Relaxed structures from a DFT study of Br on N's site in InAl7N8 (Cm)

They can include metastable forms and reference structures, such as a clean host or a free molecule. Learned potentials proposed many of the starting structures, and made any amorphous part.

A periodic cell (Al28BrIn4N31, charge +2), relaxed in r2SCAN:
64
Lattice="-5.0701 6.3149 5.4776 5.0701 6.3149 -5.4776 -5.1002 6.3149 -5.4806" pbc="T T T"
Al 0.001 11.033 -8.147
N -0.736 9.461 -7.437
Al -2.62 9.432 -7.259
Al -2.505 12.628 -7.302
N -0.598 12.628 -7.296
Al -2.62 15.824 -7.259
N -2.876 6.313 -5.474
Al -0.797 6.313 -5.455
In 0.007 9.447 -5.481
Al -5.099 9.502 -5.465
N -3.185 9.472 -5.459
N 2.12 9.508 -5.466
In -5.077 12.627 -5.492
N -2.969 12.628 -5.479
Al -5.099 15.754 -5.465
N -3.185 15.785 -5.458
Br 1.829 6.314 -5.445
Al -0.041 12.628 -5.446
Al -2.541 11.025 -4.587
Al -2.541 14.231 -4.588
Al -2.629 7.968 -4.46
N -5.764 10.942 -4.48
N -0.672 11.15 -4.482
N -5.764 14.314 -4.48
N -0.76 7.831 -4.431
N -5.653 8.018 -4.448
N -5.652 17.239 -4.449
Al 2.712 8.235 -4.301
N -3.184 11.015 -2.77
Al 0.002 11.032 -2.755
N -3.183 14.242 -2.77
N -3.187 4.71 -2.667
Al -0.03 4.748 -2.721
N 1.905 4.718 -2.673
Al -5.069 7.908 -2.67
N -3.187 7.915 -2.667
Al -0.03 7.879 -2.721
N 1.904 7.909 -2.673
Al -5.119 11.038 -2.74
Al -5.119 14.218 -2.74
Al -2.46 12.628 -2.236
N -0.703 6.313 -1.964
N -5.807 9.479 -1.959
N -0.64 12.628 -1.991
Al -7.663 12.628 -1.929
N -5.752 12.628 -1.861
N -0.576 3.148 -1.815
Al -2.483 3.152 -1.821
Al -2.589 6.313 -1.815
Al -2.484 9.475 -1.822
N -0.577 9.479 -1.815
N -3.165 6.313 0.016
N -2.95 9.434 0.012
In -5.062 9.493 -0.005
In -10.137 12.629 -0.017
Al -2.533 4.785 0.929
Al -2.533 7.841 0.929
N -5.742 7.79 0.996
Al -7.698 10.974 1.018
N -5.829 11.11 1.046
Al -2.357 10.707 1.176
N -3.176 4.733 2.735
Al -5.067 7.909 2.723
N -3.175 7.893 2.735

A periodic cell (Al28BrIn4N31), relaxed in r2SCAN:
64
Lattice="-5.0701 6.3149 5.4776 5.0701 6.3149 -5.4776 -5.1002 6.3149 -5.4806" pbc="T T T"
Al -0.008 11.045 -8.166
N -0.764 9.475 -7.438
Al -2.64 9.423 -7.252
Al -2.501 12.628 -7.284
N -0.597 12.628 -7.282
Al -2.64 15.832 -7.252
Al -5.102 9.438 -5.46
In 0.022 9.447 -5.503
N 2.125 9.501 -5.475
In -5.081 12.629 -5.476
N -2.972 12.629 -5.464
Al -5.103 15.818 -5.461
Al -0.743 6.313 -5.421
Br 1.827 6.313 -5.446
N -3.175 9.457 -5.442
Al -0.049 12.629 -5.434
N -3.177 15.8 -5.442
N -2.62 6.313 -5.341
Al -2.528 11.021 -4.571
Al -2.528 14.237 -4.571
N -5.774 10.923 -4.508
N -0.656 11.124 -4.509
N -5.775 14.333 -4.508
Al -2.573 7.948 -4.44
N -0.685 7.862 -4.403
N -5.687 7.986 -4.434
N -5.688 17.269 -4.433
Al 2.705 8.243 -4.281
N -3.283 10.958 -2.789
N -3.283 14.298 -2.789
N -3.187 4.712 -2.654
Al -0.022 4.733 -2.695
Al -5.078 7.896 -2.688
N -3.187 7.915 -2.654
Al -0.021 7.894 -2.694
Al -5.193 11.026 -2.75
Al -0.031 11.086 -2.727
Al -5.193 14.23 -2.75
N 1.899 4.727 -2.644
N 1.9 7.899 -2.645
Al -2.677 12.628 -2.312
N -0.936 12.629 -2.253
N -0.703 6.313 -1.954
N -5.835 9.466 -1.962
N -5.782 12.628 -1.87
Al -2.497 3.142 -1.822
N -0.591 3.139 -1.811
Al -2.591 6.314 -1.811
Al -2.498 9.485 -1.821
N -0.592 9.488 -1.812
Al -7.794 12.628 -1.792
N -3.168 6.313 0.017
N -2.947 9.439 0.004
In -5.051 9.494 -0.025
Al -2.542 4.776 0.93
Al -2.543 7.849 0.93
N -5.726 7.818 0.968
Al -7.643 10.993 1.037
N -5.756 11.08 1.075
Al -2.366 10.696 1.198
N -3.18 4.722 2.718
Al -5.102 7.857 2.749
N -3.181 7.904 2.719
In -5.001 6.312 5.265

A periodic cell (Al28BrIn4N31, charge +1, atomic moments summing to 0.6 μB), relaxed in r2SCAN:
64
Lattice="-5.0701 6.3149 5.4776 5.0701 6.3149 -5.4776 -5.1002 6.3149 -5.4806" pbc="T T T"
Al -0.006 11.033 -8.169
N -0.736 9.459 -7.435
Al -2.62 9.428 -7.267
Al -2.496 12.627 -7.305
N -0.587 12.628 -7.294
Al -2.62 15.826 -7.266
N -2.737 6.313 -5.466
Al -0.793 6.312 -5.457
Br 1.812 6.313 -5.458
In 0.014 9.445 -5.492
Al -5.101 9.473 -5.468
N -3.178 9.467 -5.461
N 2.12 9.511 -5.48
In -5.071 12.628 -5.497
N -2.963 12.627 -5.489
Al -5.101 15.783 -5.468
N -3.178 15.788 -5.46
Al -0.038 12.627 -5.445
Al -2.533 11.024 -4.592
Al -2.533 14.23 -4.592
Al -2.602 7.954 -4.473
N -5.759 10.937 -4.5
N -0.662 11.14 -4.497
N -5.759 14.319 -4.5
N -0.726 7.837 -4.43
N -5.695 8.027 -4.439
N -5.696 17.23 -4.44
Al 2.693 8.243 -4.303
Al -5.132 11.032 -2.756
N -3.206 10.998 -2.787
Al -0.009 11.048 -2.751
Al -5.133 14.223 -2.756
N -3.207 14.256 -2.787
N -3.188 4.709 -2.681
Al -0.028 4.743 -2.718
N 1.902 4.721 -2.67
Al -5.075 7.906 -2.691
N -3.188 7.917 -2.681
Al -0.028 7.883 -2.718
N 1.902 7.905 -2.669
Al -2.513 12.627 -2.274
N -0.729 12.627 -2.068
N -0.705 6.313 -1.968
N -5.806 9.481 -1.958
Al -7.664 12.627 -1.91
N -5.74 12.627 -1.882
N -0.58 3.148 -1.821
Al -2.486 3.151 -1.833
Al -2.592 6.312 -1.829
Al -2.486 9.474 -1.833
N -0.58 9.477 -1.82
In -10.109 12.629 -0.065
N -3.159 6.312 0.007
N -2.952 9.429 -0.002
In -5.058 9.494 -0.015
Al -2.528 4.78 0.923
Al -2.528 7.845 0.923
N -5.732 7.799 0.982
Al -7.672 10.987 1.006
N -5.796 11.102 1.048
Al -2.377 10.697 1.174
N -3.177 4.736 2.725
Al -5.079 7.892 2.727
N -3.177 7.889 2.726

A periodic cell (Al28BrIn4N31, charge +2), relaxed in r2SCAN:
64
Lattice="-5.0701 6.3149 5.4776 5.0701 6.3149 -5.4776 -5.1002 6.3149 -5.4806" pbc="T T T"
Al 0.128 10.663 -8.418
N -0.739 9.417 -7.435
Al -2.63 9.47 -7.312
Al -3.054 12.632 -7.312
Br -0.631 12.632 -7.287
Al -2.63 15.793 -7.311
In -5.08 6.316 -5.473
N -2.981 6.317 -5.475
N -3.166 9.484 -5.461
In 0.004 9.495 -5.486
N 2.104 9.48 -5.473
N -3.056 12.631 -5.462
N -3.166 15.78 -5.461
Al -0.023 6.317 -5.448
N 1.926 6.317 -5.446
Al -2.515 7.897 -4.574
N -0.663 7.792 -4.503
Al 2.525 7.898 -4.537
N -5.758 8.041 -4.529
Al -2.568 11.06 -4.518
Al -2.568 14.203 -4.519
N -5.758 17.223 -4.528
N -5.739 10.915 -4.439
N -0.681 11.138 -4.404
N -5.739 14.347 -4.44
Al -4.943 8.285 -2.941
Al -0.073 4.716 -2.766
Al -0.073 7.918 -2.767
N -3.134 4.694 -2.738
N 1.839 4.719 -2.742
N -3.134 7.939 -2.737
N 1.839 7.914 -2.742
N -3.193 11.037 -2.705
Al -0.024 11.044 -2.66
Al -5.099 11.096 -2.7
Al -5.099 14.167 -2.7
N -3.192 14.225 -2.706
N -0.668 6.317 -1.967
N -5.809 9.531 -1.958
N -0.711 12.632 -1.946
Al -2.483 3.13 -1.809
N -0.592 3.172 -1.815
Al -2.576 6.316 -1.84
Al -2.482 9.503 -1.809
N -0.591 9.461 -1.814
Al -7.598 12.632 -1.825
N -5.682 12.632 -1.805
Al -2.597 12.631 -1.815
Al -0.011 3.194 -0.017
Al -0.011 9.44 -0.016
In -5.066 9.453 -0.007
N -2.966 9.468 0.005
N -3.087 6.317 0.061
In -0.084 6.316 0.056
Al -4.919 6.316 0.473
Al -2.545 11.05 0.941
Al -7.585 11.052 0.903
Al -2.503 4.695 0.985
Al -2.502 7.939 0.985
N -5.733 11.157 0.975
N -5.751 7.808 1.073
N -3.184 4.758 2.767
Al -5.094 7.904 2.817
N -3.184 7.876 2.766

A periodic cell (Al28BrIn4N31), relaxed in r2SCAN:
64
Lattice="-5.0701 6.3149 5.4776 5.0701 6.3149 -5.4776 -5.1002 6.3149 -5.4806" pbc="T T T"
Al 0.126 10.608 -8.461
Br -0.56 12.631 -7.529
N -0.738 9.4 -7.443
Al -2.625 9.493 -7.305
Al -2.624 15.767 -7.305
Al -3.056 12.63 -7.099
In 0.038 9.467 -5.506
N 2.123 9.482 -5.473
In -5.08 6.315 -5.446
N -2.978 6.315 -5.447
Al 0.002 6.314 -5.438
N 1.954 6.315 -5.442
N -3.149 9.501 -5.444
N -2.219 12.631 -5.423
N -3.15 15.76 -5.445
Al -0.23 12.63 -5.059
Al -2.494 7.9 -4.553
N -5.75 8.085 -4.572
N -5.751 17.175 -4.572
N -0.641 7.785 -4.511
Al 2.533 7.909 -4.512
Al -2.459 11.037 -4.489
Al -2.458 14.225 -4.489
N -5.799 10.985 -4.446
N -5.799 14.274 -4.446
N -0.583 10.996 -4.298
Al -4.944 8.337 -2.983
N -3.161 4.639 -2.756
N -3.161 7.992 -2.755
N 1.854 4.746 -2.722
Al -0.085 4.773 -2.737
Al -0.085 7.857 -2.737
N 1.854 7.885 -2.723
N -3.19 11.046 -2.705
Al -5.112 11.12 -2.73
Al -5.113 14.14 -2.731
N -3.191 14.214 -2.705
Al 0.041 11.022 -2.607
N -0.935 6.315 -2.105
N -5.807 9.546 -1.965
N -0.687 12.63 -1.934
Al -2.465 3.13 -1.807
N -0.577 3.196 -1.796
Al -2.725 6.315 -1.835
N -0.576 9.434 -1.797
Al -2.464 9.5 -1.807
Al -7.577 12.63 -1.793
N -5.664 12.63 -1.782
Al -2.578 12.63 -1.815
In 0.022 6.315 -0.116
Al -0.01 3.279 -0.015
Al -0.011 9.352 -0.015
In -5.032 9.479 -0.026
N -2.947 9.463 0.005
N -3.282 6.315 0.053
Al -7.564 11.045 0.924
Al -2.571 4.757 0.967
Al -2.571 7.873 0.967
Al -2.539 11.037 0.966
N -5.711 11.16 0.967
N -5.653 7.95 1.18
N -3.143 4.756 2.813
N -3.143 7.874 2.814
Al -5.029 7.924 2.871

A periodic cell (Al28BrIn4N31, charge +1, atomic moments summing to 0.6 μB), relaxed in r2SCAN:
64
Lattice="-5.0701 6.3149 5.4776 5.0701 6.3149 -5.4776 -5.1002 6.3149 -5.4806" pbc="T T T"
Al 0.111 10.642 -8.431
N -0.732 9.399 -7.439
Al -2.62 9.475 -7.308
Br -0.625 12.63 -7.306
Al -2.62 15.786 -7.308
Al -3.081 12.63 -7.229
In -5.061 6.315 -5.463
N -2.962 6.315 -5.462
N -3.139 9.488 -5.451
In 0.031 9.488 -5.495
N 2.128 9.492 -5.467
N -3.139 15.773 -5.451
Al -0.004 6.315 -5.438
N 1.948 6.315 -5.446
N -2.876 12.63 -5.364
Al -2.497 7.898 -4.557
N -0.641 7.799 -4.507
Al 2.538 7.904 -4.535
N -5.745 8.055 -4.549
Al -2.526 11.051 -4.481
Al -2.526 14.209 -4.481
N -5.745 17.206 -4.549
N -5.727 10.961 -4.449
N -0.639 11.108 -4.382
N -5.727 14.299 -4.45
Al -4.959 8.303 -2.953
N -3.169 4.669 -2.745
N 1.868 4.72 -2.748
Al -0.064 4.753 -2.745
Al -0.064 7.877 -2.745
N 1.868 7.911 -2.748
N -3.169 7.961 -2.745
N -3.175 11.032 -2.68
Al -5.083 11.11 -2.715
Al -5.083 14.15 -2.715
N -3.175 14.229 -2.68
Al 0.005 11.033 -2.648
N -0.872 6.315 -2.096
N -5.802 9.546 -1.961
Al -2.674 6.315 -1.852
N -0.687 12.63 -1.942
Al -2.473 3.141 -1.803
N -0.579 3.179 -1.812
Al -2.473 9.49 -1.803
N -0.579 9.452 -1.812
Al -7.576 12.63 -1.812
N -5.661 12.63 -1.792
Al -2.576 12.63 -1.812
In -0.013 6.315 -0.077
Al 0.01 3.233 -0.017
Al 0.01 9.398 -0.017
In -5.039 9.457 -0.018
N -2.942 9.453 0.01
N -3.131 6.315 0.064
Al -4.954 6.315 0.48
Al -7.568 11.048 0.92
Al -2.532 11.042 0.943
Al -2.489 4.721 0.983
Al -2.489 7.909 0.983
N -5.711 11.146 0.971
N -5.71 7.838 1.095
N -3.159 4.759 2.781
Al -5.065 7.912 2.83
N -3.159 7.871 2.781

A periodic cell (Al28BrIn4N31, charge +2), relaxed in r2SCAN:
64
Lattice="-5.0701 6.3149 5.4776 5.0701 6.3149 -5.4776 -5.1002 6.3149 -5.4806" pbc="T T T"
Al -0.019 11.045 -8.213
N -0.732 9.471 -7.507
Al -2.592 9.475 -7.37
Al -2.522 12.636 -7.289
Al -2.628 15.782 -7.289
N -0.583 12.61 -7.238
In -4.882 18.611 -5.707
In -0.1 9.569 -5.568
N -2.867 6.327 -5.475
N -3.093 9.495 -5.475
N 2.019 9.47 -5.474
N -2.981 12.64 -5.462
In -5.083 12.671 -5.475
Al -0.024 12.626 -5.387
Al -5.128 15.751 -5.417
N -3.176 15.798 -5.438
N -0.529 7.804 -4.477
Br -5.854 7.945 -4.494
Al -2.482 7.908 -4.518
Al 1.842 7.864 -4.531
N -5.743 10.94 -4.495
Al -2.534 11.093 -4.5
N -0.68 11.175 -4.451
Al -2.541 14.215 -4.515
N -5.767 14.311 -4.459
N -5.759 17.251 -4.467
Al -0.002 4.796 -2.754
Al -0.012 11.046 -2.757
N -3.186 4.722 -2.708
N 1.906 4.771 -2.719
N -3.114 7.913 -2.694
N 1.834 7.874 -2.66
Al -5.09 11.019 -2.74
N -3.187 11.028 -2.717
Al -5.08 14.219 -2.74
N -3.175 14.227 -2.709
Al -0.072 7.892 -2.641
Al -4.94 7.893 -2.358
N -0.729 12.625 -1.997
N -0.575 3.195 -1.857
N -0.719 6.308 -1.942
N -5.788 9.467 -1.928
Al -7.546 12.641 -1.879
N -5.661 12.621 -1.867
Al -2.514 3.155 -1.818
Al -2.579 6.281 -1.8
Al -2.482 9.511 -1.8
N -0.583 9.498 -1.79
Al -2.625 12.628 -1.825
Al 0.16 3.447 -0.172
N -3.152 6.307 0.035
In -5.06 9.497 0.05
N -2.958 9.471 0.016
Al -5.187 12.574 -0.03
N -3.248 12.579 -0.006
Al -2.541 4.716 0.949
Al -2.541 11.064 0.944
N -5.736 7.794 1.015
Al -2.537 7.888 0.954
Al -7.592 11.028 0.985
N -5.749 11.167 1.018
N -3.164 4.75 2.771
Al -5.085 7.885 2.751
N -3.177 7.876 2.762

A periodic cell (Al28BrIn4N31), relaxed in r2SCAN:
64
Lattice="-5.0701 6.3149 5.4776 5.0701 6.3149 -5.4776 -5.1002 6.3149 -5.4806" pbc="T T T"
Al -0.015 11.064 -8.264
N -0.723 9.47 -7.577
Al -2.577 9.468 -7.407
Al -2.549 12.629 -7.267
Al -2.641 15.743 -7.278
N -0.584 12.597 -7.219
In -4.765 6.444 -5.553
Al -4.877 9.447 -5.582
In -0.234 9.602 -5.592
N -2.965 9.548 -5.5
N 1.873 9.473 -5.518
In -5.082 12.604 -5.45
N -2.978 12.633 -5.439
Al -5.112 15.837 -5.435
N -3.161 15.774 -5.429
Al -2.609 7.838 -4.589
Al 1.518 7.832 -4.523
N -5.701 10.828 -4.532
Al -2.509 11.107 -4.48
Al -2.526 14.203 -4.51
N -5.724 14.333 -4.509
N -5.704 17.388 -4.542
N -0.509 7.815 -4.447
N -0.658 11.202 -4.398
Al -5.073 10.981 -2.765
Al -5.049 14.214 -2.784
N -3.184 4.708 -2.724
Al 0.016 4.739 -2.69
N 1.93 4.767 -2.723
N -3.11 7.9 -2.679
N -3.177 11.011 -2.714
Al -0.004 11.056 -2.685
N -3.153 14.213 -2.713
N 1.704 7.835 -2.565
Al -0.16 7.871 -2.575
Al -4.964 7.868 -2.436
N -5.62 12.606 -1.992
N -0.747 6.255 -1.913
N -5.769 9.456 -1.88
Al -7.502 12.588 -1.945
N -0.731 12.592 -1.915
Al -2.529 3.135 -1.8
N -0.576 3.143 -1.807
Al -2.594 6.253 -1.798
Al -2.482 9.507 -1.797
N -0.603 9.501 -1.779
Al -2.633 12.615 -1.778
N -7.52 12.51 -0.081
N -3.127 6.291 0.046
N -2.911 9.479 0.028
Al -5.424 12.513 -0.047
N -3.385 12.548 -0.021
Al -5.071 6.307 0.107
In -5.003 9.457 0.073
Al -2.54 4.645 0.923
Al -2.493 7.888 0.943
Al -2.52 11.123 0.914
N -5.719 7.77 1.042
Al -7.543 10.968 0.981
N -5.7 11.062 1.101
Br -1.264 1.767 1.201
N -3.147 4.701 2.745
N -3.156 7.852 2.74
Al -5.087 7.837 2.801

A periodic cell (Al28BrIn4N31, charge +1, atomic moments summing to 0.6 μB), relaxed in r2SCAN:
64
Lattice="-5.0701 6.3149 5.4776 5.0701 6.3149 -5.4776 -5.1002 6.3149 -5.4806" pbc="T T T"
Al -0.035 11.045 -8.201
N -0.736 9.468 -7.475
Al -2.595 9.475 -7.359
Al -2.522 12.632 -7.279
Al -2.625 15.783 -7.297
N -0.585 12.611 -7.217
In -4.816 18.474 -5.77
Al -4.937 9.737 -5.645
N -2.752 6.377 -5.461
N -3.083 9.506 -5.464
N 2.038 9.459 -5.479
In -0.08 9.596 -5.547
N -2.976 12.637 -5.453
In -5.079 12.687 -5.47
Al -5.116 15.818 -5.432
N -3.136 15.771 -5.436
Br -5.82 7.848 -4.561
N -0.484 7.826 -4.463
Al 1.827 7.849 -4.534
Al -2.455 7.93 -4.506
N -5.729 10.934 -4.511
Al -2.524 11.098 -4.483
Al -2.531 14.21 -4.508
N -5.763 14.343 -4.475
N -0.666 11.188 -4.415
N -5.829 17.254 -4.4
Al -5.095 11.019 -2.752
N -3.194 4.724 -2.71
Al -0.011 4.789 -2.747
N 1.887 4.771 -2.696
N -3.125 7.911 -2.696
N 1.843 7.866 -2.657
N -3.198 11.026 -2.712
Al 0.002 11.068 -2.688
Al -5.094 14.232 -2.749
N -3.198 14.24 -2.716
Al -0.065 7.887 -2.632
Al -4.956 7.881 -2.394
N -5.788 9.458 -1.955
N -0.795 12.682 -2.015
N -0.581 3.2 -1.851
N -0.724 6.305 -1.941
Al -7.554 12.637 -1.878
N -5.662 12.622 -1.896
Al -2.52 3.152 -1.824
Al -2.586 6.285 -1.806
Al -2.493 9.504 -1.801
N -0.611 9.464 -1.806
Al -2.651 12.641 -1.82
N -3.141 6.309 0.033
In -5.073 9.496 0.029
N -2.976 9.477 0.012
Al -5.251 12.584 -0.034
N -3.292 12.571 -0.008
Al -5.083 6.318 0.107
Al -2.522 4.708 0.932
Al -2.535 7.903 0.949
N -5.726 7.8 1.013
Al -7.598 11.038 0.972
Al -2.572 11.071 0.955
N -5.748 11.154 1.027
N -3.125 4.737 2.727
Al -5.096 7.89 2.755
N -3.18 7.881 2.758

A periodic cell (Al28BrIn4N31), relaxed in r2SCAN:
64
Lattice="-5.0701 6.3149 5.4776 5.0701 6.3149 -5.4776 -5.1002 6.3149 -5.4806" pbc="T T T"
Al 0.025 11.019 -8.146
N -0.69 9.431 -7.434
Al -2.576 9.417 -7.273
Al -2.506 12.637 -7.319
N -0.585 12.618 -7.321
Al -2.846 15.798 -7.3
In 0.081 9.405 -5.469
Al -5.051 9.488 -5.495
N -3.143 9.466 -5.487
In -5.022 12.613 -5.527
N -2.923 12.635 -5.492
N -3.235 15.775 -5.463
Br 1.877 6.357 -5.426
N 2.189 9.497 -5.425
Al -2.51 11.022 -4.619
Al -2.502 14.247 -4.608
N -0.773 7.794 -4.48
N -5.508 7.949 -4.535
Al -2.64 7.93 -4.498
N -5.706 10.955 -4.527
N -0.647 11.141 -4.548
N -5.709 14.25 -4.466
N -5.619 17.245 -4.435
Al 2.94 8.45 -4.045
Al -0.094 7.836 -2.755
N -3.158 11.004 -2.831
Al -0.056 11.038 -2.8
N -3.159 14.242 -2.777
N -3.169 4.681 -2.657
Al -0.016 4.717 -2.745
N 1.924 4.703 -2.658
N 1.776 7.817 -2.683
Al -5.038 7.923 -2.672
N -3.148 7.884 -2.692
Al -5.141 10.892 -2.698
Al -5.087 14.175 -2.739
N -6.269 9.343 -2.56
Al -2.495 12.609 -2.231
N -0.717 6.272 -1.974
N -0.67 12.634 -2.049
Al -7.653 12.605 -1.926
N -5.749 12.585 -1.886
Al -2.451 3.131 -1.79
N -0.551 3.131 -1.83
Al -2.582 6.293 -1.816
Al -2.566 9.472 -1.782
N -0.602 9.47 -1.847
In -4.979 9.54 -0.248
Al -5.096 6.343 0.004
N -3.145 6.317 0.016
Al -0.081 9.417 0.021
N -7.934 12.583 -0.013
Al -5.825 12.559 0.002
N -2.742 9.413 0.097
Al -2.493 4.794 0.944
N -5.703 7.848 0.943
Al -2.483 7.828 0.959
Al -7.683 10.941 1.012
N -5.822 11.054 1.046
Al -2.332 10.75 1.188
N -3.263 4.783 2.719
Al -5.057 7.916 2.675
N -3.161 7.876 2.751
In -5.023 6.259 5.388

A periodic cell (Al56BrIn8N63, charge +2), relaxed in r2SCAN:
128
Lattice="-10.1702 -6.3149 -0.003 10.1702 -6.3149 0.003 0.0301 -6.3149 10.9582" pbc="T T T"
In -5.08 -9.465 0.002
N -2.959 -9.53 0.009
Al 0.008 -9.484 0.011
N 1.924 -9.453 0.013
N -7.939 -6.315 -0.002
Al -5.893 -6.314 0.02
Br -3.27 -6.315 0.03
N 2.107 -6.315 0.005
Al 5.06 -6.315 0.032
N 7.016 -6.315 0.016
In -5.08 -3.165 0.002
N 1.924 -3.176 0.013
N -2.959 -3.1 0.01
Al 0.008 -3.145 0.011
Al -2.527 -11.111 0.951
Al 2.473 -10.963 1.014
N -0.635 -10.946 1.007
Al -7.698 -7.981 1.01
N -0.59 -8.027 1.032
Al 2.557 -7.879 0.958
N -5.83 -7.832 1.049
N 4.434 -7.781 1.011
Al 7.643 -7.834 0.955
N -5.83 -4.797 1.049
Al 2.557 -4.75 0.957
N 4.433 -4.848 1.011
N -0.59 -4.602 1.031
N -0.635 -1.683 1.007
Al -2.384 -8.25 1.179
Al -2.384 -4.38 1.179
N -3.169 -11.069 2.759
Al 5.053 -11.063 2.769
Al -0.028 -11.034 2.774
N 1.877 -11.026 2.795
N -8.294 -7.918 2.792
Al -5.117 -7.882 2.765
N -3.186 -7.903 2.804
Al 0.039 -7.91 2.789
N 1.931 -7.91 2.771
Al 5.075 -7.875 2.756
N 7.001 -7.876 2.762
Al 10.142 -7.91 2.778
Al 5.075 -4.754 2.756
N -3.186 -4.727 2.804
Al 0.039 -4.719 2.789
N 1.931 -4.719 2.771
N -0.727 -9.463 3.52
N -5.8 -6.315 3.519
N 4.39 -6.315 3.522
N -0.727 -3.167 3.521
Al -2.497 -12.63 3.657
N -0.585 -12.629 3.67
Al 2.476 -12.63 3.666
Al -7.571 -9.477 3.666
N -5.655 -9.475 3.667
Al -2.611 -9.499 3.708
Al 2.599 -9.468 3.669
N 4.515 -9.469 3.67
Al 7.559 -9.446 3.711
Al -2.479 -6.315 3.669
N -0.564 -6.314 3.66
Al 2.509 -6.315 3.662
N -2.956 -12.63 5.487
Al -0.008 -12.63 5.516
N 1.94 -12.63 5.512
In -10.144 -9.474 5.472
N -8.04 -9.467 5.484
Al -5.11 -9.471 5.518
N -3.16 -9.463 5.513
In 0.026 -9.471 5.475
N 2.13 -9.478 5.487
Al 5.06 -9.474 5.521
N 7.01 -9.483 5.516
In -5.069 -6.315 5.477
N -2.959 -6.315 5.482
Al -0.01 -6.315 5.519
N 1.939 -6.315 5.505
In 5.098 -6.315 5.478
Al -2.526 -14.24 6.381
Al 2.571 -14.206 6.433
Al 2.571 -11.053 6.433
Al 7.64 -11.06 6.437
Al -7.615 -11.045 6.417
Al -2.526 -11.02 6.382
Al -2.53 -7.885 6.434
Al 2.555 -7.9 6.419
N -0.652 -14.098 6.493
N -0.653 -11.162 6.493
N -5.74 -10.939 6.487
N 4.445 -10.94 6.499
N -5.726 -8.005 6.496
N 4.43 -8.005 6.49
N -0.655 -7.783 6.484
N -0.656 -4.847 6.485
N -3.168 -14.243 8.194
Al 0.05 -14.212 8.216
N 1.943 -14.194 8.241
Al 5.096 -14.224 8.239
N 1.943 -11.066 8.24
Al 10.16 -11.06 8.223
N -8.274 -11.047 8.22
Al -5.1 -11.035 8.222
N -3.167 -11.017 8.195
Al 0.05 -11.047 8.216
Al 5.096 -11.035 8.239
N 7.015 -11.035 8.247
N -3.156 -7.911 8.244
Al -0.01 -7.886 8.22
N 1.897 -7.898 8.223
Al 5.07 -7.909 8.225
Al -2.437 -12.63 8.719
Al -7.644 -12.63 9.017
N -0.629 -12.63 8.974
N -5.764 -9.479 9.007
N 4.407 -9.466 9.009
N -0.672 -6.315 9.007
Al -2.468 -15.798 9.122
N -0.556 -15.779 9.14
Al 2.517 -15.785 9.123
N -5.733 -12.63 9.096
Al 2.617 -12.63 9.132
N 4.535 -12.63 9.146
Al 7.597 -12.63 9.129
Al -2.468 -9.462 9.123
N -0.556 -9.48 9.14
Al 2.517 -9.475 9.122
In -10.091 -12.629 10.944
In 0.033 -12.63 10.955
